Relaxed point defects in InGa3O6 (P-1)

Each is one defect in a periodic cell, named by the atoms that it adds and removes. Nearby atoms may have rearranged, and its site needn't be the most stable one. Unless it was free, the lattice is the bulk crystal's, which may come from another functional.

One interstitial Se atom (Ga24In8O48Se, charge -2), loosely relaxed in r2SCAN:
81
Lattice="-1.5567 7.6273 5.7472 7.8811 6.3026 0.0064 -7.8362 4.9696 -5.7348" pbc="T T T"
O -3.224 9.185 -5.375
Ga -3.172 6.926 -4.771
In -6.235 7.215 -4.576
O -1.618 11.588 -4.5
O -6.268 5.128 -4.234
Ga -0.045 10.646 -4.085
Ga -3.056 10.47 -4.014
O -1.934 6.245 -3.492
O -7.981 7.489 -3.447
O -4.461 7.512 -3.447
Se -1.063 8.678 -3.284
O -1.74 3.657 -2.299
O -6.332 10.047 -2.3
O 3.294 10.063 -2.287
O -3.046 10.385 -2.162
O -0.129 11.068 -2.138
O -4.763 12.591 -1.793
Ga -3.14 13.432 -1.75
Ga -1.556 6.996 -1.696
Ga 1.62 7.01 -1.737
Ga 4.679 7.124 -1.717
Ga 0.002 13.134 -1.718
Ga -4.554 7.119 -1.649
O 0.046 6.112 -1.395
O 3.183 6.058 -1.368
O 1.757 12.567 -1.415
In 0.017 4.027 -1.181
O -3.098 6.075 -1.147
Ga -7.831 10.331 -1.121
In 1.604 10.469 -1.097
Ga -3.126 4.1 -1.044
O -1.685 12.619 -1.013
In -4.743 10.63 -0.946
Ga -1.589 10.622 -0.903
O 1.518 8.375 -0.454
O -0.044 2.015 -0.35
O -4.692 8.441 -0.355
O 4.773 8.453 -0.416
O 0.118 14.624 -0.447
O -3.264 14.68 -0.356
O -1.498 8.43 -0.325
O -1.361 17.079 0.115
O -1.593 4.171 0.361
O 1.626 4.271 0.384
O -6.438 10.357 0.369
O -0.023 10.476 0.405
O 3.268 10.572 0.359
O -3.011 10.647 0.458
O -4.909 12.494 0.859
Ga -0.039 8.522 1.004
Ga 6.306 8.542 1.018
In -1.48 14.591 0.985
Ga 1.611 14.74 0.971
In 3.165 8.506 1.089
In -3.092 8.58 1.157
O 3.181 6.437 1.415
O 0.009 6.579 1.357
O 1.648 12.788 1.352
Ga -1.502 5.515 1.649
O -3.075 6.475 1.553
Ga 1.565 5.608 1.685
Ga -6.338 11.686 1.661
Ga 3.219 11.877 1.699
O -1.378 12.607 1.694
Ga 0.185 11.707 1.778
Ga -3.205 12.05 1.757
O -4.857 8.876 2.248
O 1.425 8.979 2.17
O 4.879 8.957 2.246
O 0.23 15.073 2.253
O -1.393 8.931 2.361
O 3.07 11.321 3.441
O 6.442 11.298 3.395
O 0.257 11.257 3.549
Ga 1.492 8.547 3.956
Ga -1.512 8.308 4.085
O 4.709 13.827 4.18
O 0.087 7.413 4.319
In 4.752 11.763 4.655
Ga 1.658 11.752 4.763
O 1.639 9.755 5.369

One interstitial Se atom (Ga24In8O48Se), loosely relaxed in r2SCAN:
81
Lattice="-1.5567 7.6273 5.7472 7.8811 6.3026 0.0064 -7.8362 4.9696 -5.7348" pbc="T T T"
O -3.199 9.1 -5.342
In -6.308 7.119 -4.763
Ga -3.067 7.127 -4.774
O -1.601 11.491 -4.458
O -6.273 5.084 -4.201
Ga -4.641 4.231 -4.054
Ga -0.038 10.573 -4.061
Ga -3.119 10.461 -4.043
O -8.012 7.397 -3.52
O -1.678 7.535 -3.49
O -4.446 7.074 -3.42
Se -5.455 8.788 -2.889
O -1.699 3.727 -2.345
O -0.1 9.982 -2.33
O 3.364 10.106 -2.278
O -6.467 10.504 -2.342
O -2.905 10.19 -2.242
Ga 1.654 7.007 -1.711
Ga -1.556 7.139 -1.702
Ga 4.701 7.107 -1.671
Ga -2.996 13.312 -1.695
Ga 0.084 13.429 -1.714
O 0.018 6.184 -1.59
O -4.643 12.5 -1.556
Ga -4.639 6.886 -1.481
O 3.205 6.033 -1.397
O 1.591 12.404 -1.386
O -1.432 12.398 -1.295
In 0 4.095 -1.209
O -3.013 6.051 -1.243
In 1.609 10.322 -1.162
Ga -3.083 4.09 -1.037
Ga -1.47 10.431 -1.035
Ga -7.848 10.458 -0.989
In -4.61 10.464 -0.999
O -0.115 2.036 -0.413
O 1.557 8.306 -0.368
O -1.479 8.46 -0.395
O 4.797 8.455 -0.39
O -3.12 14.626 -0.365
O 0.166 14.789 -0.413
O -4.684 8.276 -0.186
O 1.603 4.344 0.161
O 3.242 10.611 0.349
O -1.604 4.158 0.368
O -6.288 10.503 0.383
O 0.004 10.463 0.372
O -2.965 10.581 0.386
O -1.472 16.887 0.357
Ga 0.001 8.527 1.01
Ga 6.269 8.491 1.014
In 3.191 8.594 1.141
In -1.479 14.837 1.117
Ga 1.649 14.847 1.086
O -0.072 6.568 1.221
In -3.081 8.521 1.183
O -4.652 12.789 1.207
O 3.207 6.512 1.369
O 1.595 12.889 1.379
Ga 1.553 5.732 1.457
O -1.476 12.764 1.508
O -3.101 6.433 1.567
Ga -1.528 5.477 1.676
Ga 0.101 11.812 1.652
Ga -3.097 11.91 1.672
Ga 3.144 11.911 1.689
O 1.437 8.809 2.258
O -1.382 8.892 2.319
O 4.899 8.935 2.31
O -4.815 8.951 2.327
O 0.209 15.248 2.309
O 0.179 11.295 3.396
O 3.035 11.299 3.418
O 6.479 11.381 3.469
Ga -1.541 8.335 4.048
Ga 1.563 8.385 4.029
O 4.72 13.782 4.222
O 0.015 7.454 4.513
Ga 1.597 11.703 4.644
In 4.723 11.707 4.608
O 1.649 9.741 5.34

One interstitial Se atom (Ga24In8O48Se, charge +2), loosely relaxed in r2SCAN:
81
Lattice="-1.5567 7.6273 5.7472 7.8811 6.3026 0.0064 -7.8362 4.9696 -5.7348" pbc="T T T"
In -6.199 7.206 -4.604
O -1.544 11.605 -4.496
Ga -3.129 10.676 -4.341
O -6.278 5.098 -4.152
Ga -0.029 10.596 -4.201
O -7.931 7.586 -3.497
O -1.521 7.148 -3.429
O -4.388 7.577 -3.441
Se -2.117 8.926 -2.873
O -0.477 9.848 -2.431
O -1.692 3.703 -2.293
O -6.372 10.001 -2.33
O 3.294 9.989 -2.268
O -3.012 10.58 -2.291
Ga -4.607 7.003 -1.677
Ga 1.668 7.022 -1.686
Ga -3.078 13.315 -1.727
Ga 0.088 13.476 -1.734
O 1.626 12.449 -1.571
O -4.718 12.506 -1.508
O 0.101 6.081 -1.438
O 3.227 6.072 -1.383
Ga -1.511 6.895 -1.417
O -3.098 5.986 -1.297
O -1.442 12.499 -1.301
In 0.046 4.001 -1.133
Ga -7.808 10.388 -1.077
In -4.746 10.433 -1.076
In 1.608 10.386 -1.117
Ga -3.121 4.041 -1.041
Ga -1.538 10.691 -0.776
O -4.692 8.352 -0.392
O 1.501 8.368 -0.396
O 4.799 8.437 -0.392
O 0.186 14.752 -0.404
O -0.023 2.002 -0.339
O -3.183 14.602 -0.343
O -1.423 8.366 -0.242
O 4.62 4.222 0.244
O 1.686 4.256 0.341
O 0.003 10.541 0.33
O 3.237 10.599 0.328
O -1.486 16.834 0.34
O -1.605 4.171 0.368
O -6.345 10.467 0.382
O -3.046 10.606 0.375
Ga -4.71 14.639 0.882
Ga 6.322 8.578 1.021
In -1.428 14.732 1.011
Ga -0.002 8.469 1.078
In 3.16 8.594 1.114
Ga 1.628 14.825 1.056
In -3.081 8.518 1.162
O -4.734 12.771 1.323
O 1.614 12.873 1.296
O -0.021 6.527 1.368
O 3.099 6.519 1.427
O -3.081 6.435 1.518
O -1.485 12.677 1.501
Ga -1.516 5.468 1.704
Ga 1.534 5.568 1.65
Ga -6.254 11.752 1.71
Ga 0.134 11.822 1.716
Ga -3.143 11.907 1.741
Ga 3.168 11.909 1.656
O -4.817 8.926 2.248
O 1.427 8.902 2.251
O 4.889 8.898 2.283
O 0.175 15.188 2.304
O -1.393 8.967 2.352
O 3.033 11.28 3.366
O 0.214 11.328 3.459
O 6.465 11.295 3.474
Ga 1.52 8.422 4.011
Ga 3.168 14.759 4.023
Ga -1.519 8.338 4.066
O 4.734 13.789 4.198
O 0.033 7.366 4.423
In 4.717 11.697 4.556
Ga 1.639 11.741 4.65
O 1.644 9.718 5.352

One interstitial Se atom (Ga24In8O48Se, charge +4), loosely relaxed in r2SCAN:
81
Lattice="-1.5567 7.6273 5.7472 7.8811 6.3026 0.0064 -7.8362 4.9696 -5.7348" pbc="T T T"
Ga 0.224 11.073 -5.124
Ga -3.181 6.97 -4.735
In -6.173 7.309 -4.478
O -1.53 11.569 -4.475
O -6.185 5.172 -4.153
O -7.948 7.57 -3.419
O -4.391 7.582 -3.409
O -1.615 7.645 -3.262
Se -1.638 9.532 -3.346
O -0.325 9.909 -2.309
O -6.401 10.01 -2.346
O -1.696 3.53 -2.213
O -2.809 9.937 -2.172
O 3.345 9.911 -2.246
Ga -4.61 6.96 -1.687
Ga 0.034 13.329 -1.674
Ga 1.692 7.005 -1.618
Ga -3.1 13.269 -1.582
O 0.087 6.081 -1.467
Ga -1.488 6.977 -1.471
O 1.633 12.403 -1.533
O -4.736 12.425 -1.444
O -3.045 5.999 -1.332
O 3.344 6.139 -1.266
O -1.508 12.341 -1.289
In 0.035 4.004 -1.063
Ga -7.846 10.269 -1.106
In 1.615 10.341 -1.145
In -4.738 10.352 -1.136
Ga -3.119 4.093 -1.008
Ga -1.509 10.519 -0.681
O -4.744 8.31 -0.421
O 0.103 14.676 -0.38
O 0.017 1.847 -0.264
O 1.509 8.347 -0.319
O -1.44 8.413 -0.318
O 4.755 8.203 -0.213
O -3.202 14.593 -0.205
O 4.656 4.304 0.184
O -6.383 10.457 0.346
O 3.269 10.573 0.328
O -1.491 16.869 0.266
O -1.633 4.101 0.389
O 1.685 4.288 0.352
O 0.054 10.528 0.398
O -3.102 10.58 0.363
Ga 4.559 6.152 0.481
In -3.129 8.465 1.043
Ga 1.569 14.818 1.015
Ga 0.019 8.464 1.056
In -1.466 14.756 1.115
Ga 6.28 8.576 1.191
In 3.11 8.673 1.319
O -0.028 6.532 1.354
O 1.591 12.883 1.352
O -3.093 6.424 1.518
O -4.695 12.755 1.456
O 3.17 6.549 1.587
Ga 3.142 11.912 1.635
O -1.558 12.689 1.579
Ga -1.515 5.468 1.674
Ga 1.578 5.624 1.655
Ga -6.244 11.705 1.721
Ga 0.092 11.842 1.749
Ga -3.157 11.782 1.803
O -4.835 9.01 2.127
O -1.448 9.025 2.215
O 1.339 8.824 2.387
O 4.868 8.93 2.438
O 0.177 15.146 2.355
O 3.019 11.196 3.316
O 6.446 11.26 3.424
O 0.181 11.334 3.498
Ga -1.595 8.446 3.89
Ga 3.173 14.941 3.871
Ga 1.464 8.333 4.144
O 4.684 13.838 4.196
O -0.146 7.372 4.532
In 4.709 11.636 4.478
Ga 1.659 11.579 4.64
O 1.664 9.703 5.402

One interstitial Se atom (Ga24In8O48Se, charge -1, atomic moments summing to 0.8 μB), loosely relaxed in r2SCAN:
81
Lattice="-1.5567 7.6273 5.7472 7.8811 6.3026 0.0064 -7.8362 4.9696 -5.7348" pbc="T T T"
O -3.207 9.155 -5.366
Ga -3.19 6.978 -4.788
In -6.236 7.216 -4.593
O -1.618 11.578 -4.499
O -6.267 5.129 -4.27
Ga -0.037 10.646 -4.162
Ga -3.066 10.469 -4.02
O -1.852 6.421 -3.519
O -7.983 7.503 -3.472
O -4.486 7.529 -3.442
Se -1.143 8.67 -3.182
O -1.732 3.735 -2.322
O -6.348 10.027 -2.313
O 3.286 10.039 -2.276
O -3.038 10.379 -2.168
O -0.126 10.717 -2.223
Ga 1.627 7.003 -1.72
Ga -4.605 7.087 -1.661
Ga 4.691 7.111 -1.707
O -4.751 12.562 -1.676
Ga 0.021 13.313 -1.714
Ga -3.124 13.396 -1.74
Ga -1.565 6.977 -1.589
O 1.673 12.532 -1.478
O 0.048 6.099 -1.421
O 3.194 6.058 -1.347
In 0.014 4.02 -1.167
O -3.131 6.053 -1.193
O -1.587 12.566 -1.161
Ga -3.131 4.089 -1.052
Ga -7.815 10.363 -1.112
In 1.606 10.439 -1.084
In -4.735 10.547 -0.995
Ga -1.582 10.627 -0.896
O 1.518 8.351 -0.427
O 4.787 8.453 -0.42
O -3.213 14.662 -0.361
O 0.139 14.686 -0.432
O -0.056 2.01 -0.349
O -4.708 8.401 -0.35
O -1.498 8.397 -0.275
O -1.37 16.987 0.17
O -1.605 4.172 0.362
O 1.633 4.272 0.37
O -6.394 10.396 0.375
O -0.027 10.476 0.399
O 3.26 10.571 0.357
O -3.028 10.672 0.443
Ga -0.033 8.517 1.028
Ga 6.287 8.543 1.017
O -4.885 12.608 1.009
In -1.458 14.679 1.013
Ga 1.628 14.765 1.001
In 3.164 8.503 1.081
In -3.094 8.597 1.169
O 1.643 12.809 1.33
O 3.178 6.438 1.447
O -0.001 6.565 1.355
O -3.081 6.478 1.545
O -1.393 12.65 1.571
Ga -1.513 5.51 1.659
Ga 1.559 5.603 1.674
Ga -6.323 11.708 1.681
Ga 0.165 11.742 1.748
Ga 3.206 11.883 1.69
Ga -3.188 12.102 1.737
O 1.435 8.945 2.192
O -4.846 8.884 2.266
O 4.863 8.943 2.257
O 0.234 15.101 2.272
O -1.394 8.953 2.37
O 3.056 11.321 3.43
O 6.452 11.3 3.411
O 0.238 11.307 3.519
Ga 1.502 8.511 3.97
Ga -1.517 8.316 4.079
O 4.719 13.805 4.201
O 0.069 7.398 4.337
In 4.745 11.735 4.624
Ga 1.65 11.745 4.745
O 1.63 9.76 5.35

One interstitial Se atom (Ga24In8O48Se, charge +1, atomic moments summing to 0.8 μB), loosely relaxed in r2SCAN:
81
Lattice="-1.5567 7.6273 5.7472 7.8811 6.3026 0.0064 -7.8362 4.9696 -5.7348" pbc="T T T"
O -3.194 9.105 -5.333
In -6.302 7.019 -4.827
Ga -3.07 7.121 -4.771
O -1.586 11.511 -4.419
O -6.278 5.048 -4.16
Ga -0.048 10.542 -4.05
Ga -4.642 4.202 -4.029
Ga -3.109 10.479 -4.049
O -7.935 7.451 -3.522
O -1.689 7.512 -3.489
O -4.496 7.114 -3.41
Se -5.452 8.791 -2.882
O -6.416 10.467 -2.35
O -1.691 3.72 -2.338
O -0.131 9.955 -2.321
O 3.36 10.089 -2.259
O -2.982 10.136 -2.24
Ga 1.654 7.014 -1.72
Ga -1.551 7.13 -1.7
Ga 4.696 7.113 -1.689
Ga -2.992 13.347 -1.708
Ga 0.075 13.41 -1.707
O 0.026 6.177 -1.57
O -4.64 12.537 -1.599
Ga -4.638 6.821 -1.457
O 3.2 6.033 -1.39
O 1.581 12.392 -1.379
O -3.004 6.031 -1.253
O -1.45 12.38 -1.337
In 0 4.093 -1.181
In 1.59 10.308 -1.158
Ga -3.074 4.073 -1.034
Ga -1.492 10.415 -1.038
Ga -7.842 10.462 -0.99
In -4.613 10.565 -0.932
O -0.123 2.025 -0.419
O 1.554 8.297 -0.362
O 4.803 8.45 -0.394
O -1.491 8.458 -0.402
O -3.119 14.631 -0.359
O 0.161 14.782 -0.422
O -4.694 8.317 -0.278
O 1.613 4.299 0.255
O 3.244 10.62 0.341
O -1.473 16.885 0.349
O -1.589 4.159 0.376
O -6.301 10.5 0.386
O -0.002 10.469 0.374
O -2.957 10.591 0.394
Ga -0.007 8.542 1.009
Ga 6.291 8.506 1.019
In 3.208 8.609 1.135
In -1.482 14.837 1.116
Ga 1.627 14.833 1.067
O -0.077 6.585 1.23
In -3.08 8.523 1.156
O -4.664 12.774 1.201
Ga 1.557 5.793 1.436
O 3.219 6.526 1.359
O 1.598 12.886 1.371
O -3.11 6.44 1.546
O -1.467 12.767 1.505
Ga -1.532 5.489 1.673
Ga 0.102 11.806 1.667
Ga -3.088 11.921 1.691
Ga 3.142 11.903 1.698
O 1.44 8.83 2.24
O -4.821 8.927 2.288
O -1.389 8.896 2.314
O 4.929 8.966 2.3
O 0.205 15.255 2.303
O 0.184 11.318 3.434
O 3.037 11.291 3.424
O 6.493 11.408 3.469
Ga -1.55 8.322 4.032
Ga 1.562 8.415 4.003
O 4.71 13.78 4.222
O 0.027 7.468 4.521
In 4.726 11.709 4.608
Ga 1.617 11.712 4.664
O 1.666 9.742 5.336

One interstitial Se atom (Ga24In8O48Se, charge +3, atomic moments summing to 0.8 μB), loosely relaxed in r2SCAN:
81
Lattice="-1.5567 7.6273 5.7472 7.8811 6.3026 0.0064 -7.8362 4.9696 -5.7348" pbc="T T T"
O -3.168 9.168 -5.331
In -6.283 7.168 -4.65
O -1.483 11.62 -4.491
Ga -3.087 10.789 -4.383
O -6.245 5.102 -4.221
Ga 0.003 10.579 -4.063
Ga -4.695 4.125 -4.013
O -7.942 7.603 -3.467
O -4.488 7.168 -3.416
O -1.873 7.622 -3.337
Se -3.319 8.549 -2.766
O -2.882 10.346 -2.437
O -1.668 3.657 -2.317
O -6.317 10.038 -2.318
O -0.166 10.005 -2.324
O 3.322 10.031 -2.244
Ga 1.679 7.005 -1.657
Ga -3.035 13.334 -1.725
Ga 0.02 13.452 -1.696
O 0.061 6.104 -1.578
O 1.518 12.389 -1.49
O -4.691 12.545 -1.509
Ga -4.709 6.758 -1.393
Ga -1.507 6.949 -1.44
O -3.053 5.958 -1.278
O 3.246 6.068 -1.319
O -1.485 12.414 -1.322
In 0.04 4.03 -1.134
In 1.563 10.302 -1.138
Ga -7.804 10.377 -1.062
Ga -3.088 4.015 -1.041
In -4.745 10.516 -1.005
Ga -1.434 10.511 -0.967
O -0.037 2.019 -0.374
O -4.764 8.314 -0.361
O -1.495 8.446 -0.384
O 4.799 8.432 -0.376
O 0.127 14.75 -0.372
O 1.499 8.311 -0.343
O -3.141 14.602 -0.304
O -3.01 10.568 0.274
O 3.219 10.634 0.331
O -1.589 4.176 0.367
O 1.708 4.258 0.371
O -6.359 10.463 0.396
O -0.033 10.496 0.404
O -1.497 16.859 0.389
Ga -4.719 14.463 0.729
Ga 6.33 8.591 1.034
In -3.111 8.505 1.133
Ga -0.009 8.524 1.067
In 3.156 8.628 1.116
In -1.473 14.834 1.121
Ga 1.594 14.822 1.071
O -0.041 6.544 1.298
O -4.674 12.681 1.283
O 1.608 12.877 1.346
O -3.109 6.429 1.518
O 3.116 6.553 1.478
O -1.528 12.77 1.513
Ga -1.531 5.48 1.708
Ga 1.53 5.612 1.654
Ga -3.084 11.799 1.696
Ga 0.091 11.847 1.695
Ga 3.144 11.885 1.724
O -4.833 8.95 2.248
O -1.424 8.915 2.316
O 1.425 8.931 2.253
O 4.891 8.929 2.288
O 0.175 15.208 2.346
O 3.051 11.29 3.458
O 6.468 11.322 3.484
O 0.203 11.382 3.46
Ga 1.506 8.414 3.979
Ga 3.166 14.776 4.013
Ga -1.53 8.327 4.054
O 4.719 13.795 4.211
O 0.032 7.358 4.392
In 4.745 11.729 4.616
Ga 1.623 11.74 4.68
O 1.628 9.729 5.326
